Relaxed structures: I-42d MgGeAs2(110) on P42/mnm GeO2(100)

1 cell of MgGeAs2(110) on 4 of GeO2(100), with [1-11] along [01-2]; the film is strained by +4.7% and +3.9% in the plane and −2.9% along its normal. The learned potential PET-MAD placed the film on the substrate, for up to three pairs of terminations. DFT then relaxed up to 6 Å on each side of the interface, with the rest of the substrate held and the rest of the film rigid, and the same atoms of each slab alone.

The interface (22 As, 43 Ge, 11 Mg and 64 O atoms), relaxed in r2SCAN+rVV10:
140
Lattice="5.7505 4.3996 0 -5.7505 4.3996 0 0 0 53.76" pbc="T T F"
O -0.001 1.603 7.059
O -2.876 6.002 7.059
O -0.001 6.002 7.059
O 2.874 6.002 7.059
Ge -1.438 2.125 8.031
Ge 1.437 2.125 8.031
Ge -1.438 6.524 8.031
Ge 1.437 6.524 8.031
O -2.875 3.203 8.802
O 0 3.203 8.802
O 2.875 3.203 8.802
O 0 7.603 8.802
O -4.313 5.323 9.415
O -1.438 5.323 9.415
O 1.437 5.323 9.415
O 4.313 5.323 9.415
Ge 0 0.002 10.229
Ge -2.875 4.402 10.229
Ge 0 4.402 10.229
Ge 2.875 4.402 10.229
O -4.312 3.545 11.074
O -1.437 3.545 11.074
O 1.438 3.545 11.074
O 4.313 3.545 11.074
O 0 1.345 11.581
O -2.875 5.744 11.581
O 0 5.744 11.581
O 2.875 5.744 11.581
Ge -1.438 2.2 12.432
Ge 1.438 2.2 12.432
Ge -1.438 6.599 12.432
Ge 1.438 6.599 12.432
O -2.875 3.055 13.288
O 0 3.055 13.288
O 2.875 3.055 13.288
O 0 7.455 13.288
O -4.313 5.255 13.776
O -1.438 5.255 13.776
O 1.438 5.255 13.776
O 4.313 5.255 13.776
Ge 0 0 14.632
Ge -2.875 4.4 14.632
Ge 0 4.4 14.632
Ge 2.875 4.4 14.632
O -4.313 3.544 15.488
O -1.438 3.544 15.488
O 1.438 3.544 15.488
O 4.313 3.544 15.488
O 0 1.344 15.976
O -2.875 5.744 15.976
O 0 5.744 15.976
O 2.875 5.744 15.976
Ge -1.438 2.2 16.832
Ge 1.438 2.2 16.832
Ge -1.438 6.599 16.832
Ge 1.438 6.599 16.832
O -2.875 3.055 17.688
O 0 3.055 17.688
O 2.875 3.055 17.688
O 0 7.455 17.688
O -4.313 5.255 18.176
O -1.438 5.255 18.176
O 1.438 5.255 18.176
O 4.313 5.255 18.176
Ge 0 0 19.032
Ge -2.875 4.4 19.032
Ge 0 4.4 19.032
Ge 2.875 4.4 19.032
O -4.305 3.539 19.866
O -1.445 3.539 19.871
O 1.446 3.533 19.867
O 4.303 3.533 19.87
O -0.004 1.333 20.397
O -2.872 5.715 20.414
O -0.006 5.714 20.395
O 2.873 5.741 20.402
Ge -1.46 2.224 21.237
Ge 1.454 2.21 21.227
Ge -1.455 6.58 21.246
Ge 1.452 6.62 21.225
O -0.02 7.514 21.948
O 0.005 3.116 21.98
O -2.879 3.137 22.099
O 2.876 3.107 22.091
O 1.43 5.388 22.63
O -1.398 5.33 22.719
O -4.348 5.397 22.656
O 4.328 5.386 22.663
Ge 0.043 4.296 23.329
Ge -0.001 8.704 23.278
Ge 2.852 4.45 23.514
Ge -2.958 4.432 23.61
O 4.36 3.624 24.244
O -1.281 3.47 24.315
O -4.479 3.577 24.284
O 1.401 3.706 24.351
As -2.768 5.531 25.856
As 3.106 5.687 26.046
Mg -1.314 7.67 26.133
Ge -1.574 3.499 26.195
As 0.187 3.488 27.833
Mg 1.419 1.177 27.902
Ge 1.555 5.537 27.918
As 0.248 7.624 28.131
As 3.043 5.426 29.853
Mg -1.373 3.37 29.965
As -2.743 5.694 30.025
Ge -1.324 7.751 29.994
As 0.159 7.898 31.922
Ge -4.193 5.57 32.008
Mg 1.513 5.572 32.005
As 0.163 3.242 32.092
Ge -1.319 3.37 34.047
Mg 4.388 3.371 34.05
As -2.711 5.442 33.961
As 3.033 5.698 34.132
As 0.159 3.499 36.004
Mg 1.513 1.172 36.087
Ge 1.557 5.57 36.09
As 0.163 7.642 36.174
As 3.04 5.442 38.043
Mg -1.363 3.371 38.132
Ge -1.319 7.769 38.129
As -2.717 5.698 38.215
As 0.159 7.898 40.086
Ge -4.193 5.57 40.172
Mg 1.513 5.572 40.169
As 0.163 3.242 40.257
Ge -1.334 3.354 42.198
Mg 4.405 3.378 42.221
As -2.728 5.435 42.156
As 3.016 5.686 42.295
As 0.153 3.479 44.145
Ge 1.526 5.563 44.27
Mg 1.54 1.201 44.365
As 0.19 7.672 44.415
Ge 3.963 3.191 45.798
Mg -1.765 3.427 45.891
As 2.839 5.337 46.323
As -2.866 5.719 46.637

The strained slab of I-42d MgGeAs2(110) alone (22 As, 11 Ge and 11 Mg atoms), relaxed in r2SCAN+rVV10:
44
Lattice="5.7505 4.3996 0 -5.7505 4.3996 0 0 0 34.56" pbc="T T F"
As -2.913 5.476 6.732
As 2.836 5.877 7.08
Mg 3.96 3.373 7.478
Ge -1.793 3.634 7.58
As 0.185 3.538 8.949
Mg 1.52 1.182 9.015
Ge 1.515 5.648 9.109
As 0.123 7.715 9.234
Mg -1.373 3.425 11.139
As 2.992 5.517 11.069
Ge 4.395 3.447 11.178
As -2.761 5.772 11.223
As 0.133 7.965 13.114
Ge 1.531 1.238 13.2
Mg 1.487 5.638 13.196
As 0.137 3.309 13.284
Ge -1.345 3.436 15.239
Mg 4.362 3.438 15.241
As -2.737 5.509 15.152
As 3.007 5.764 15.324
As 0.133 3.565 17.196
Mg 1.487 1.239 17.278
Ge 1.531 5.637 17.282
As 0.137 7.708 17.366
As 3.013 5.509 19.235
Mg -1.389 3.438 19.323
Ge 4.406 3.436 19.321
As -2.744 5.764 19.406
As 0.133 7.965 21.278
Ge 1.531 1.238 21.364
As 0.137 3.309 21.448
Mg 1.487 5.638 21.36
As -2.754 5.502 23.348
Ge -1.36 3.42 23.389
Mg 4.379 3.445 23.413
As 2.99 5.753 23.487
As 0.127 3.545 25.336
Ge 1.5 5.629 25.461
Mg 1.514 1.268 25.556
As 0.164 7.739 25.607
Ge 3.937 3.258 26.99
Mg -1.791 3.494 27.082
As 2.813 5.404 27.515
As -2.892 5.786 27.828
